Relaxed structures from a DFT study of an O vacancy near the interface of amorphous HfO2 on amorphous InGaZn4O7

They can include metastable forms and reference structures, such as a clean host or a free molecule. Learned potentials proposed many of the starting structures, and made any amorphous part.

A periodic cell (Ga22Hf80In22O313Zn88, charge +2), relaxed in HSE06:
525
Lattice="11 11 0 -11 11 0 0 0 26.5684" pbc="T T T"
O 4.394 8.615 0.034
O 2.936 6.484 0.603
O -0.052 7.163 0.565
O 3.031 17.739 0.572
O -0.097 18.08 0.579
In 1.417 13.662 0.757
In 1.45 2.574 0.933
O -4.572 8.954 0.937
O 6.745 8.998 0.901
O -1.371 9.512 0.949
O -1.313 20.503 0.946
Zn 0.026 10.889 0.976
Zn 0.035 21.87 0.997
Zn -3.73 7.124 1.125
O -9.118 10.023 1.137
O 1.824 10.038 1.131
O -6.056 11.207 1.07
Zn -3.687 18.146 1.103
O -4.88 5.555 1.341
Zn 2.825 8.424 1.294
O 1.489 15.635 1.333
O -4.867 16.602 1.336
Zn 5.891 12.81 1.371
Zn -5.202 12.926 1.411
O 1.258 4.542 1.48
O 5.131 11.002 1.476
Zn -8.338 8.377 1.591
In -3.126 10.462 1.584
In 7.949 10.524 1.598
Zn 4.359 6.045 1.939
Zn 4.361 17.037 1.939
O -0.165 1.62 2.023
Zn 3.255 11.123 2.008
O -0.22 12.671 1.95
Zn -7.71 11.122 2.06
Zn -0.877 7.93 2.21
O -3.308 12.432 2.229
Zn -0.903 18.913 2.193
O 7.795 12.448 2.308
O 2.538 12.906 2.37
Zn 5.482 9.219 2.467
O -8.406 12.877 2.526
O 5.374 14.196 2.59
O -2.146 4.149 2.698
Zn -4.134 4.359 2.708
Zn -5.547 9.082 2.722
Ga -1.809 13.359 2.725
O -5.643 14.271 2.688
O -2.177 15.13 2.685
Zn -4.144 15.438 2.731
Ga -1.736 2.392 2.776
O -2.647 7.304 2.787
O -6.912 7.817 2.822
O 4.159 7.881 2.769
O -2.633 18.253 2.803
Zn 1.415 16.204 3.133
Zn 1.421 5.236 3.233
O 3.408 5.503 3.623
O -4.032 9.982 3.553
O 6.987 9.976 3.572
Zn 0.904 12.877 3.642
O 3.416 16.42 3.568
O 0.072 17.525 3.647
O 0.047 6.543 3.668
In 3.67 14.209 3.669
Zn 0.937 1.882 3.762
In -7.322 14.275 3.791
O -0.758 9.192 3.939
O -7 10.514 3.856
O 3.896 10.618 3.9
O -0.776 20.19 3.928
In -2.036 5.74 4.132
In -2.01 16.714 4.132
O 1.642 14.565 4.333
O 1.679 3.584 4.432
Zn 8.143 8.688 4.435
Zn -5.269 11.293 4.429
Zn 5.691 11.267 4.36
O -1.058 1.888 4.502
Ga 3.653 7.179 4.484
Zn -2.788 8.755 4.514
O -1.123 12.878 4.455
O 2.134 19.378 4.514
O -3.973 4.891 4.618
O 2.162 8.377 4.61
Zn -0.872 10.965 4.738
Zn 10.082 10.956 4.716
O -3.952 15.894 4.656
Ga 3.501 17.975 4.668
Ga 0.374 7.962 4.801
Ga 0.353 18.967 4.779
O 4.915 13.103 5.032
Ga -8.256 10.038 5.107
Ga 2.709 10.087 5.139
O -9.697 11.325 5.076
O 1.239 11.356 5.06
O -6.059 13.076 5.07
Zn -4.689 14.375 5.511
Zn 6.284 14.38 5.487
O -5.991 7.43 5.614
O 5.034 7.445 5.642
O -2.787 7.208 5.679
O -2.753 18.21 5.675
Zn 0.998 15.69 5.842
O -0.998 15.97 5.843
O -1.032 4.96 5.854
Zn 0.959 4.68 5.952
Zn -1.487 3.065 6.109
Zn -4.543 6.167 6.066
O -2.17 10.389 6.071
O 8.857 10.434 6.109
Zn -1.483 14.066 6.067
Zn -4.526 17.168 6.103
O 2.371 17.095 6.173
O 5.976 10.892 6.342
O 2.231 6.042 6.423
O -5.038 10.839 6.374
O -0.001 7.934 6.583
Ga 1.151 12.368 6.634
O 0.072 18.931 6.583
Ga 1.169 1.332 6.658
O -3.272 13.409 6.716
O 7.717 13.437 6.724
Zn -5.723 8.945 6.826
Zn 5.326 9.025 6.751
O -7.733 9.535 6.832
O 3.34 9.647 6.836
Zn -6.349 12.307 6.817
Zn 4.62 12.319 6.771
O 0.417 2.968 6.927
Ga -3.362 11.498 6.937
Ga 7.637 11.53 6.934
O 0.428 14.016 6.878
O -5.686 15.528 6.906
O 5.329 15.544 6.891
In -1.592 6.56 7.329
In -1.575 17.572 7.32
Zn -0.863 20.574 7.346
Zn -0.869 9.574 7.369
O -8.17 12.134 7.422
O 2.799 12.193 7.418
Zn 3.645 5.281 7.512
Zn 3.668 16.304 7.482
Zn 1.955 18.666 7.566
O 0.099 0.276 7.713
Zn 1.83 7.53 7.674
O 0.053 11.316 7.677
O -3.389 5.524 8.003
O -3.4 16.532 7.983
O 6.306 8.35 8.342
O -4.758 8.315 8.407
In -4.454 14.672 8.441
In 6.557 14.678 8.423
Ga -8.341 10.461 8.479
Ga 2.659 10.463 8.45
O -5.769 13.023 8.53
O 5.21 13.048 8.498
Zn 0.63 3.887 8.728
O -0.314 5.593 8.717
O -3.326 11.239 8.738
O 7.656 11.269 8.741
Zn 0.608 14.892 8.688
O -0.338 16.587 8.711
O -1.654 19.399 8.727
O -1.649 8.397 8.751
O 1.433 9.096 8.798
O 3.446 17.881 8.754
O 2.592 4.135 8.944
O 3.465 6.89 8.898
O 2.572 15.162 8.902
O 1.458 20.097 8.854
Zn -7.697 13.351 9.244
Zn 3.283 13.363 9.206
Ga 0.24 0.921 9.446
Ga 0.24 11.918 9.421
Zn 4.612 8.353 9.464
In -4.265 6.484 9.617
O -6.82 10.237 9.614
O 4.181 10.255 9.592
Zn -5.263 11.519 9.631
Zn 5.727 11.558 9.605
In -4.266 17.463 9.617
Zn -6.45 8.299 9.664
O -0.318 2.588 9.822
In -3.312 9.341 9.83
In 7.659 9.36 9.801
O -8.961 11.781 9.834
O 2.032 11.752 9.822
O -0.309 13.59 9.8
O -5.639 15.894 10.048
O 5.337 15.934 10.048
In -0.126 19.945 10.241
In -0.08 8.947 10.286
O -0.889 10.888 10.377
O 10.091 10.883 10.376
Zn -2.723 12.348 10.42
O -3.623 14.117 10.396
O 7.346 14.123 10.403
In 3.288 16.548 10.419
Ga -0.723 16.925 10.45
In 3.312 5.499 10.48
Ga -0.71 5.925 10.459
Zn 8.247 12.351 10.451
O 6.063 7.996 10.847
O -2.556 6.107 10.863
O -4.777 8.043 10.919
O -2.565 17.108 10.869
O 0.549 7.133 11.027
O 4.043 13.108 11.038
O 0.488 18.16 11.044
O -4.07 11.004 11.099
O 6.88 10.997 11.091
O -6.923 13.088 11.062
Zn -5.418 14.335 11.375
Zn 5.549 14.366 11.354
O -2.01 8.874 11.496
In -7.669 11.006 11.547
In 3.345 10.982 11.533
O -2.084 19.884 11.475
Zn -2.562 4.258 11.616
O -7.262 7.321 11.57
Zn -2.547 15.254 11.612
O -0.56 4.556 11.704
O -0.529 15.557 11.689
Zn -0.224 2.623 11.782
Zn -0.224 13.615 11.762
O 1.613 9.812 11.934
O -9.425 9.899 11.963
O 2.317 4.6 12.106
O 3.723 6.911 12.083
O 2.422 15.704 12.145
Zn 2.018 19.037 12.091
Zn 2.057 7.953 12.153
Zn -1.551 10.624 12.256
Zn 9.458 10.61 12.261
O -1.901 12.601 12.298
O 9.092 12.584 12.305
Zn -8.246 13.673 12.44
Zn 2.755 13.692 12.404
Zn -2.712 7.388 12.507
Zn -2.676 18.388 12.528
Ga 5.178 7.948 12.571
Ga -5.825 8.013 12.577
O 4.732 9.733 12.585
O -6.248 9.815 12.614
O 1.018 1.859 13.012
Zn -4.577 10.811 12.956
Zn 6.4 10.772 12.957
O 1.043 12.84 12.968
Zn 0.586 5.423 13.07
Zn 0.591 16.463 13.057
O -5.846 15.009 13.181
O 5.159 14.982 13.192
O -4.469 7.013 13.4
O 6.571 7.046 13.408
O -2.799 4.078 13.548
O 3.773 11.928 13.457
O -7.291 11.985 13.478
O -2.803 15.099 13.535
Zn 3.492 5.106 13.651
Zn 1.066 10.846 13.693
Zn -9.941 10.883 13.716
O 1.466 18.138 13.706
O 1.403 7.109 13.764
O -4.442 12.628 13.802
O 6.575 12.595 13.826
Zn 3.5 15.961 13.793
O -1.406 17.654 13.837
Zn -4.488 5.08 13.938
O -1.458 6.652 13.852
O -0.777 9.967 13.902
Ga -2.712 13.271 13.866
Ga 8.3 13.25 13.884
Zn -4.497 16.101 13.943
O -0.781 20.962 13.913
Zn -0.256 8.095 14.318
O -3.809 9.585 14.294
O 7.202 9.602 14.324
Zn -0.223 19.107 14.314
O 2.96 3.221 14.449
O 2.954 14.136 14.424
O -0.047 4.26 14.64
O -6.476 8.145 14.62
Zn 4.099 10.245 14.602
Zn -6.915 10.291 14.591
O -0.046 15.258 14.606
O 4.546 8.199 14.731
Hf -6.182 13.248 14.691
Hf 4.837 13.198 14.7
O -8.782 9.733 14.897
O 2.209 9.723 14.893
Hf 1.145 2.682 15.025
Hf 1.118 13.661 14.997
O -1.675 12.526 15.187
O 9.343 12.524 15.214
Hf -1.723 5.234 15.293
Hf -1.72 16.24 15.287
Hf 2.598 7.706 15.399
Hf -2.229 10.295 15.406
Hf 8.794 10.289 15.439
Hf 2.603 18.709 15.37
O 3.118 5.755 15.472
Hf -4.46 7.831 15.502
Hf 6.552 7.853 15.525
O 3.077 16.739 15.504
O -3.736 5.87 15.589
O -10.005 11.841 15.638
O 0.966 11.828 15.609
O -3.726 16.89 15.582
O -6.207 11.688 16.021
O 4.802 11.671 16.042
O 0.664 7.938 16.138
O -2.509 8.309 16.097
O -5.889 14.768 16.066
O 5.091 14.76 16.061
O 0.668 18.92 16.114
O -2.486 19.324 16.131
O -2.799 3.742 16.229
O -2.808 14.754 16.213
O -3.428 11.438 16.583
O 7.595 11.442 16.61
O -0.744 9.957 16.683
O -0.706 20.965 16.722
O 1.833 14.277 16.816
O 1.86 3.265 16.856
Hf -9.649 10.234 16.87
Hf 1.317 10.229 16.859
O -5.587 6.566 17.002
O 5.427 6.57 17.02
O -5.124 9.095 16.983
O 5.913 9.1 17.031
Hf 3.403 4.601 17.133
O -1.199 5.975 17.075
O -8.051 8.73 17.137
O -1.198 16.984 17.053
O 2.929 8.736 17.174
Hf -2.247 13.077 17.213
Hf 8.786 13.07 17.238
Hf 3.371 15.612 17.184
Hf -4.393 4.698 17.344
Hf -4.381 15.725 17.363
Hf -0.86 7.957 17.472
Hf -0.818 18.949 17.499
Hf -5.141 11.049 17.664
Hf 5.876 11.066 17.686
O -0.742 14.474 18.045
O -0.695 3.466 18.058
O -9.035 11.634 18.134
O 1.937 11.642 18.095
Hf -6.505 7.918 18.162
Hf 4.513 7.934 18.165
O 2.997 6.205 18.34
O -0.85 12.003 18.303
O -3.731 13.844 18.332
O 7.289 13.864 18.34
O -0.828 1.014 18.381
O 2.993 17.226 18.374
Hf 0.913 13.256 18.506
O -6.083 15.271 18.514
O 4.911 15.27 18.508
Hf 0.951 2.242 18.575
O -3.287 5.823 18.748
O 0.415 9.271 18.655
O -3.286 16.833 18.729
O 0.535 20.215 18.654
O -2.228 8.618 18.891
O -6.285 9.877 18.972
O 4.73 9.889 18.98
O -2.16 19.646 18.95
O -3.538 11.232 19.055
O 7.489 11.28 19.074
Hf -1.408 16.085 19.147
O 2.354 3.767 19.231
Hf -1.372 5.068 19.154
O 0.22 6.666 19.201
O -5.883 12.485 19.247
O 5.109 12.5 19.22
O 2.341 14.793 19.2
O 0.185 17.607 19.165
Hf -1.66 10.575 19.558
Hf 9.332 10.597 19.631
O -5.405 7.341 19.823
O 5.639 7.42 19.831
Hf 1.848 5.665 20.028
Hf -6.774 14.235 20.102
Hf 4.21 14.234 20.09
Hf 1.807 16.662 20.073
Hf -3.333 7.529 20.168
Hf -3.78 12.981 20.318
Hf 7.24 13.008 20.328
Hf -3.314 18.652 20.264
O -2.297 3.603 20.399
Hf 1.115 8.841 20.426
O -2.351 14.614 20.395
O 0.634 12.973 20.503
Hf 1.161 19.919 20.467
O 0.738 1.954 20.618
Hf -6.563 10.978 20.599
Hf 4.39 10.99 20.577
O -0.017 4.607 20.73
O 2.713 7.543 20.667
O 2.428 10.332 20.682
O -0.066 15.623 20.745
O 2.686 18.54 20.704
O -8.527 10.388 20.805
O -2.017 12.103 20.835
O -1.983 6.331 20.905
O 8.992 12.124 20.916
O -2.036 17.36 20.937
O -0.131 10.351 21.044
O -5.074 14.422 21.136
O 5.937 14.465 21.084
O -0.131 21.36 21.08
O 3.539 4.954 21.211
O -2.606 9.442 21.246
O 3.365 12.685 21.191
O 3.561 15.959 21.236
O 8.364 9.53 21.309
O -7.535 12.694 21.31
O -4.79 11.508 21.512
O 6.173 11.552 21.456
Hf -0.98 13.719 21.548
Hf -0.921 2.716 21.569
Hf -6.297 7.314 21.675
Hf 4.724 7.4 21.67
O -6.118 9.357 21.78
O 4.763 9.447 21.894
Hf 1.599 11.784 21.889
O -0.031 7.939 22.032
O -0.014 18.931 22
O -4.209 7.782 22.076
O 6.751 7.984 22.133
Hf -9.26 11.827 22.092
O 1.366 5.872 22.328
O 1.399 16.831 22.322
Hf -0.803 16.839 22.445
Hf -0.792 5.876 22.45
Hf -4.193 9.853 22.505
O 5.78 5.914 22.623
Hf 6.683 10.033 22.667
O -3.137 13.53 22.691
O 7.836 13.547 22.725
O 1.665 14.086 22.832
O -5.379 5.881 22.86
Hf -1.006 9.88 22.899
Hf -1.031 20.892 22.913
O -0.186 12.121 22.968
Hf -4.407 15.113 22.968
Hf 6.513 15.059 22.968
O -0.075 1.147 23.07
O 1.859 2.98 23.084
Hf 2.851 4.646 23.097
O -9.556 9.71 23.146
O 1.43 9.718 23.069
Hf 2.893 15.513 23.132
O -0.649 3.917 23.212
O -0.715 14.908 23.208
O 3.564 7.284 23.343
O -7.453 7.595 23.348
O -2.72 5.498 23.44
Hf 1.538 7.681 23.447
Hf 1.507 18.612 23.389
O -2.709 10.89 23.491
O -2.724 16.476 23.454
O 8.327 10.914 23.577
O 4.608 14.406 23.564
O -6.386 14.631 23.654
O -2.132 8.287 23.785
O 2.386 11.914 23.82
O -2.1 19.279 23.774
Hf -3.883 7.083 24.131
O -8.281 11.692 24.099
Hf -3.859 18.122 24.08
O 5.742 11.631 24.26
O -4.78 8.967 24.386
O -0.109 17.624 24.423
O -0.042 6.755 24.488
O 6.144 8.94 24.459
Hf 0.497 13.475 24.472
Hf 0.426 2.487 24.632
O -5.42 11.828 24.591
Hf -3.204 12.51 24.595
Hf 7.716 12.516 24.646
O 2.576 16.749 24.743
O 2.424 5.667 24.813
Zn -1.924 4.181 24.894
O -0.279 9.771 24.881
Hf 4.062 12.864 24.858
Hf -6.96 13.173 24.86
Zn -1.854 15.175 24.927
O -0.299 20.773 24.899
O -3.841 14.569 24.972
O 7.116 14.64 24.977
Hf 1.821 10.428 25.117
O -1.477 13.156 25.148
O -1.516 2.134 25.204
O 5.633 6.179 25.227
Hf -9.191 10.224 25.2
O 2.129 8.389 25.257
O 1.736 19.12 25.341
O -5.448 6.383 25.409
Hf 3.9 7.135 25.427
Hf -7.146 7.406 25.357
O 2.387 13.995 25.435
Hf -1.121 19.08 25.643
O 2.288 2.97 25.656
Hf -1.155 8.131 25.663
O -7.189 9.444 25.719
O 0.037 15.157 25.741
O -0.108 4.181 25.767
O 3.682 11.043 25.781
Hf -5.299 10.263 25.941
O -2.812 18.046 25.913
O -2.839 7.077 25.954
Hf 5.579 10.191 26.031
O 0.81 11.993 26.04
O 0.868 0.897 26.083
O -3.514 11.249 26.224
O 7.268 11.424 26.338
Zn -5.049 15.509 26.252
Zn 5.833 15.489 26.252
Hf 1.139 16.785 26.263
Hf 1.062 5.683 26.389
O 5.047 13.679 26.372
O -6.055 13.863 26.468
